Relaxed structures: Ca2AuO2Cl

Biaxial strain was applied to Ca2AuO2Cl in the (0001) plane. Positive strain is tensile. Indices refer to the conventional cell of the ordered crystal (R-3m). The atoms and the rest of the lattice relaxed, so that the only stress is the imposed one.

Ca2AuO2Cl (R-3m), relaxed in PBEsol (VASP):
{"group": "R-3m", "cell": {"a": 3.741, "c": 27.545}, "sites": [["Au", "3a", 0, 0, 0], ["Ca", "6c", 0, 0, 0.2403], ["Cl", "3b", 0, 0, 0.5], ["O", "6c", 0, 0, 0.0727]]}

Ca2AuO2Cl (R-3m), relaxed in LDA (our DFT code):
{"group": "R-3m", "cell": {"a": 3.678, "c": 27.133}, "sites": [["Au", "3a", 0, 0, 0], ["Ca", "6c", 0, 0, 0.2396], ["Cl", "3b", 0, 0, 0.5], ["O", "6c", 0, 0, 0.0731]]}

Ca2AuO2Cl (R-3m), relaxed in MS0 (VASP):
{"group": "R-3m", "cell": {"a": 3.814, "c": 27.566}, "sites": [["Au", "3a", 0, 0, 0], ["Ca", "6c", 0, 0, 0.2409], ["Cl", "3b", 0, 0, 0.5], ["O", "6c", 0, 0, 0.0727]]}

Ca2AuO2Cl (R-3m), relaxed in rSCAN (VASP):
{"group": "R-3m", "cell": {"a": 3.756, "c": 27.772}, "sites": [["Au", "3a", 0, 0, 0], ["Ca", "6c", 0, 0, 0.24], ["Cl", "3b", 0, 0, 0.5], ["O", "6c", 0, 0, 0.0726]]}

Ca2AuO2Cl (R-3m), -2% biaxial strain in the (0001) plane, relaxed in HSE06 (our DFT code):
{"group": "R-3m", "cell": {"a": 3.688, "c": 28.326}, "sites": [["Au", "3a", 0, 0, 0], ["Ca", "6c", 0, 0, 0.2403], ["Cl", "3b", 0, 0, 0.5], ["O", "6c", 0, 0, 0.071]]}

Ca2AuO2Cl (R-3m), -2% biaxial strain in the (0001) plane, relaxed in PBEsol (VASP):
{"group": "R-3m", "cell": {"a": 3.666, "c": 27.951}, "sites": [["Au", "3a", 0, 0, 0], ["Ca", "6c", 0, 0, 0.2399], ["Cl", "3b", 0, 0, 0.5], ["O", "6c", 0, 0, 0.0717]]}

Ca2AuO2Cl (R-3m), -2% biaxial strain in the (0001) plane, relaxed in r2SCAN (our DFT code):
{"group": "R-3m", "cell": {"a": 3.683, "c": 28.173}, "sites": [["Au", "3a", 0, 0, 0], ["Ca", "6c", 0, 0, 0.24], ["Cl", "3b", 0, 0, 0.5], ["O", "6c", 0, 0, 0.0716]]}

Ca2AuO2Cl (R-3m), -2% biaxial strain in the (0001) plane, relaxed in LDA (our DFT code):
{"group": "R-3m", "cell": {"a": 3.605, "c": 27.564}, "sites": [["Au", "3a", 0, 0, 0], ["Ca", "6c", 0, 0, 0.2392], ["Cl", "3b", 0, 0, 0.5], ["O", "6c", 0, 0, 0.072]]}

Ca2AuO2Cl (R-3m), -2% biaxial strain in the (0001) plane, relaxed in MS0 (VASP):
{"group": "R-3m", "cell": {"a": 3.738, "c": 27.979}, "sites": [["Au", "3a", 0, 0, 0], ["Ca", "6c", 0, 0, 0.2406], ["Cl", "3b", 0, 0, 0.5], ["O", "6c", 0, 0, 0.0716]]}

Ca2AuO2Cl (R-3m), -2% biaxial strain in the (0001) plane, relaxed in rSCAN (VASP):
{"group": "R-3m", "cell": {"a": 3.681, "c": 28.177}, "sites": [["Au", "3a", 0, 0, 0], ["Ca", "6c", 0, 0, 0.2395], ["Cl", "3b", 0, 0, 0.5], ["O", "6c", 0, 0, 0.0716]]}

Ca2AuO2Cl (R-3m), -1% biaxial strain in the (0001) plane, relaxed in HSE06 (our DFT code):
{"group": "R-3m", "cell": {"a": 3.726, "c": 28.141}, "sites": [["Au", "3a", 0, 0, 0], ["Ca", "6c", 0, 0, 0.2405], ["Cl", "3b", 0, 0, 0.5], ["O", "6c", 0, 0, 0.0715]]}

Ca2AuO2Cl (R-3m), -1% biaxial strain in the (0001) plane, relaxed in PBEsol (VASP):
{"group": "R-3m", "cell": {"a": 3.703, "c": 27.744}, "sites": [["Au", "3a", 0, 0, 0], ["Ca", "6c", 0, 0, 0.2401], ["Cl", "3b", 0, 0, 0.5], ["O", "6c", 0, 0, 0.0722]]}

Ca2AuO2Cl (R-3m), -1% biaxial strain in the (0001) plane, relaxed in r2SCAN (our DFT code):
{"group": "R-3m", "cell": {"a": 3.72, "c": 27.974}, "sites": [["Au", "3a", 0, 0, 0], ["Ca", "6c", 0, 0, 0.2402], ["Cl", "3b", 0, 0, 0.5], ["O", "6c", 0, 0, 0.072]]}

Ca2AuO2Cl (R-3m), -1% biaxial strain in the (0001) plane, relaxed in LDA (our DFT code):
{"group": "R-3m", "cell": {"a": 3.642, "c": 27.345}, "sites": [["Au", "3a", 0, 0, 0], ["Ca", "6c", 0, 0, 0.2394], ["Cl", "3b", 0, 0, 0.5], ["O", "6c", 0, 0, 0.0725]]}

Ca2AuO2Cl (R-3m), -1% biaxial strain in the (0001) plane, relaxed in MS0 (VASP):
{"group": "R-3m", "cell": {"a": 3.776, "c": 27.768}, "sites": [["Au", "3a", 0, 0, 0], ["Ca", "6c", 0, 0, 0.2408], ["Cl", "3b", 0, 0, 0.5], ["O", "6c", 0, 0, 0.0722]]}

Ca2AuO2Cl (R-3m), -1% biaxial strain in the (0001) plane, relaxed in rSCAN (VASP):
{"group": "R-3m", "cell": {"a": 3.719, "c": 27.971}, "sites": [["Au", "3a", 0, 0, 0], ["Ca", "6c", 0, 0, 0.2397], ["Cl", "3b", 0, 0, 0.5], ["O", "6c", 0, 0, 0.0721]]}

Ca2AuO2Cl (R-3m), +1% biaxial strain in the (0001) plane, relaxed in HSE06 (our DFT code):
{"group": "R-3m", "cell": {"a": 3.801, "c": 27.787}, "sites": [["Au", "3a", 0, 0, 0], ["Ca", "6c", 0, 0, 0.2408], ["Cl", "3b", 0, 0, 0.5], ["O", "6c", 0, 0, 0.0723]]}

Ca2AuO2Cl (R-3m), +1% biaxial strain in the (0001) plane, relaxed in PBEsol (VASP):
{"group": "R-3m", "cell": {"a": 3.778, "c": 27.35}, "sites": [["Au", "3a", 0, 0, 0], ["Ca", "6c", 0, 0, 0.2404], ["Cl", "3b", 0, 0, 0.5], ["O", "6c", 0, 0, 0.0732]]}

Ca2AuO2Cl (R-3m), +1% biaxial strain in the (0001) plane, relaxed in r2SCAN (our DFT code):
{"group": "R-3m", "cell": {"a": 3.795, "c": 27.593}, "sites": [["Au", "3a", 0, 0, 0], ["Ca", "6c", 0, 0, 0.2405], ["Cl", "3b", 0, 0, 0.5], ["O", "6c", 0, 0, 0.073]]}

Ca2AuO2Cl (R-3m), +1% biaxial strain in the (0001) plane, relaxed in LDA (our DFT code):
{"group": "R-3m", "cell": {"a": 3.715, "c": 26.927}, "sites": [["Au", "3a", 0, 0, 0], ["Ca", "6c", 0, 0, 0.2397], ["Cl", "3b", 0, 0, 0.5], ["O", "6c", 0, 0, 0.0736]]}

Ca2AuO2Cl (R-3m), +1% biaxial strain in the (0001) plane, relaxed in MS0 (VASP):
{"group": "R-3m", "cell": {"a": 3.852, "c": 27.367}, "sites": [["Au", "3a", 0, 0, 0], ["Ca", "6c", 0, 0, 0.2411], ["Cl", "3b", 0, 0, 0.5], ["O", "6c", 0, 0, 0.0732]]}

Ca2AuO2Cl (R-3m), +1% biaxial strain in the (0001) plane, relaxed in rSCAN (VASP):
{"group": "R-3m", "cell": {"a": 3.794, "c": 27.555}, "sites": [["Au", "3a", 0, 0, 0], ["Ca", "6c", 0, 0, 0.24], ["Cl", "3b", 0, 0, 0.5], ["O", "6c", 0, 0, 0.0732]]}

Ca2AuO2Cl (R-3m), +2% biaxial strain in the (0001) plane, relaxed in HSE06 (our DFT code):
{"group": "R-3m", "cell": {"a": 3.839, "c": 27.618}, "sites": [["Au", "3a", 0, 0, 0], ["Ca", "6c", 0, 0, 0.2409], ["Cl", "3b", 0, 0, 0.5], ["O", "6c", 0, 0, 0.0727]]}

Ca2AuO2Cl (R-3m), +2% biaxial strain in the (0001) plane, relaxed in PBEsol (VASP):
{"group": "R-3m", "cell": {"a": 3.816, "c": 27.161}, "sites": [["Au", "3a", 0, 0, 0], ["Ca", "6c", 0, 0, 0.2406], ["Cl", "3b", 0, 0, 0.5], ["O", "6c", 0, 0, 0.0737]]}

Ca2AuO2Cl (R-3m), +2% biaxial strain in the (0001) plane, relaxed in r2SCAN (our DFT code):
{"group": "R-3m", "cell": {"a": 3.833, "c": 27.411}, "sites": [["Au", "3a", 0, 0, 0], ["Ca", "6c", 0, 0, 0.2407], ["Cl", "3b", 0, 0, 0.5], ["O", "6c", 0, 0, 0.0734]]}

Ca2AuO2Cl (R-3m), +2% biaxial strain in the (0001) plane, relaxed in LDA (our DFT code):
{"group": "R-3m", "cell": {"a": 3.752, "c": 26.727}, "sites": [["Au", "3a", 0, 0, 0], ["Ca", "6c", 0, 0, 0.2399], ["Cl", "3b", 0, 0, 0.5], ["O", "6c", 0, 0, 0.0741]]}

Ca2AuO2Cl (R-3m), +2% biaxial strain in the (0001) plane, relaxed in MS0 (VASP):
{"group": "R-3m", "cell": {"a": 3.89, "c": 27.178}, "sites": [["Au", "3a", 0, 0, 0], ["Ca", "6c", 0, 0, 0.2412], ["Cl", "3b", 0, 0, 0.5], ["O", "6c", 0, 0, 0.0737]]}

Ca2AuO2Cl (R-3m), +2% biaxial strain in the (0001) plane, relaxed in rSCAN (VASP):
{"group": "R-3m", "cell": {"a": 3.831, "c": 27.383}, "sites": [["Au", "3a", 0, 0, 0], ["Ca", "6c", 0, 0, 0.2402], ["Cl", "3b", 0, 0, 0.5], ["O", "6c", 0, 0, 0.0736]]}

Ca2AuO2Cl (R-3m), +2% biaxial strain in the (0001) plane, other dimensions held, relaxed in HSE06 (our DFT code):
{"group": "R-3m", "cell": {"a": 3.839, "c": 27.962}, "sites": [["Au", "3a", 0, 0, 0], ["Ca", "6c", 0, 0, 0.2413], ["Cl", "3b", 0, 0, 0.5], ["O", "6c", 0, 0, 0.072]]}

Ca2AuO2Cl (R-3m), +2% biaxial strain in the (0001) plane, other dimensions held, relaxed in PBEsol (VASP):
{"group": "R-3m", "cell": {"a": 3.816, "c": 27.545}, "sites": [["Au", "3a", 0, 0, 0], ["Ca", "6c", 0, 0, 0.241], ["Cl", "3b", 0, 0, 0.5], ["O", "6c", 0, 0, 0.0729]]}

Ca2AuO2Cl (R-3m), +2% biaxial strain in the (0001) plane, other dimensions held, relaxed in r2SCAN (our DFT code):
{"group": "R-3m", "cell": {"a": 3.833, "c": 27.781}, "sites": [["Au", "3a", 0, 0, 0], ["Ca", "6c", 0, 0, 0.2411], ["Cl", "3b", 0, 0, 0.5], ["O", "6c", 0, 0, 0.0726]]}

Ca2AuO2Cl (R-3m), +2% biaxial strain in the (0001) plane, other dimensions held, relaxed in LDA (our DFT code):
{"group": "R-3m", "cell": {"a": 3.752, "c": 27.133}, "sites": [["Au", "3a", 0, 0, 0], ["Ca", "6c", 0, 0, 0.2403], ["Cl", "3b", 0, 0, 0.5], ["O", "6c", 0, 0, 0.0732]]}

Ca2AuO2Cl (R-3m), +2% biaxial strain in the (0001) plane, other dimensions held, relaxed in MS0 (VASP):
{"group": "R-3m", "cell": {"a": 3.89, "c": 27.561}, "sites": [["Au", "3a", 0, 0, 0], ["Ca", "6c", 0, 0, 0.2418], ["Cl", "3b", 0, 0, 0.5], ["O", "6c", 0, 0, 0.0728]]}

Ca2AuO2Cl (R-3m), +2% biaxial strain in the (0001) plane, other dimensions held, relaxed in rSCAN (VASP):
{"group": "R-3m", "cell": {"a": 3.831, "c": 27.783}, "sites": [["Au", "3a", 0, 0, 0], ["Ca", "6c", 0, 0, 0.2408], ["Cl", "3b", 0, 0, 0.5], ["O", "6c", 0, 0, 0.0727]]}
